Relaxed surfaces of Y2Zr3Ge4 (Pnma)

Miller indices refer to the conventional cell with roughly a = 7.2 Å, b = 14.0 Å, c = 7.4 Å. A slab's termination, or an adsorbate's site, needn't be the most stable one. Unless it was free, the lattice is the bulk crystal's, which may come from another functional.

A (010) slab with O added as an adsorbate (16 Ge, 1 O, 8 Y and 12 Zr atoms, net moment 5.2 μB), relaxed in r2SCAN with the first 18 atoms held:
37
Lattice="7.3008 0 0 0 7.4156 0 0 0 28.1225" pbc="T T F"
Ge 4.887 3.907 6.509
Ge 1.236 7.216 6.509
Y 3.691 1.275 7.193
Y 0.041 2.432 7.193
Zr 2.598 5.023 7.482
Zr 6.248 6.101 7.482
Ge 5.92 1.002 9.307
Ge 2.27 2.706 9.307
Zr 4.945 3.718 9.343
Ge 0.364 4.644 9.297
Ge 4.015 6.48 9.297
Zr 1.294 7.406 9.343
Zr 2.539 4.957 11.072
Zr 6.19 6.166 11.072
Y 3.696 1.311 11.449
Y 0.045 2.396 11.449
Ge 5.021 4 12.225
Ge 1.37 7.123 12.225
Ge 5.946 0.297 13.404
Ge 2.278 3.41 13.401
Y 3.597 6.123 14.139
Y 7.269 5.022 14.168
Zr 1.135 1.244 14.583
Zr 4.749 2.446 14.564
Ge 5.016 4.738 16.188
Zr 5.997 0.004 16.299
Ge 6.913 2.784 16.312
Zr 2.363 3.691 16.305
Ge 1.407 6.402 16.326
Ge 3.32 0.932 16.386
Zr 1.052 1.262 18.104
Zr 4.772 2.609 18.321
Y 7.198 5.008 18.513
Y 3.837 5.867 18.622
Ge 6.085 0.285 19.115
Ge 2.248 3.416 19.095
O 5.347 4.256 19.287

A (010) slab (16 Ge, 8 Y and 12 Zr atoms, net moment 7 μB), relaxed in r2SCAN with the first 18 atoms held:
36
Lattice="7.3008 0 0 0 7.4156 0 0 0 28.1225" pbc="T T F"
Ge 4.887 3.907 6.509
Ge 1.236 7.216 6.509
Y 3.691 1.275 7.193
Y 0.041 2.432 7.193
Zr 2.598 5.023 7.482
Zr 6.248 6.101 7.482
Ge 5.92 1.002 9.307
Ge 2.27 2.706 9.307
Zr 4.945 3.718 9.343
Ge 0.364 4.644 9.297
Ge 4.015 6.48 9.297
Zr 1.294 7.406 9.343
Zr 2.539 4.957 11.072
Zr 6.19 6.166 11.072
Y 3.696 1.311 11.449
Y 0.045 2.396 11.449
Ge 5.021 4 12.225
Ge 1.37 7.123 12.225
Ge 5.914 0.29 13.402
Ge 2.26 3.418 13.401
Y 7.233 5.02 14.181
Y 3.584 6.103 14.18
Zr 1.088 1.249 14.556
Zr 4.734 2.458 14.556
Zr 5.983 0.011 16.285
Ge 3.262 0.937 16.335
Ge 6.91 2.77 16.331
Zr 2.333 3.697 16.288
Ge 5.005 4.71 16.323
Ge 1.355 6.413 16.321
Zr 1.025 1.314 18.146
Zr 4.682 2.395 18.151
Y 7.233 4.978 18.439
Y 3.582 6.143 18.436
Ge 6.043 0.195 19.12
Ge 2.392 3.505 19.119
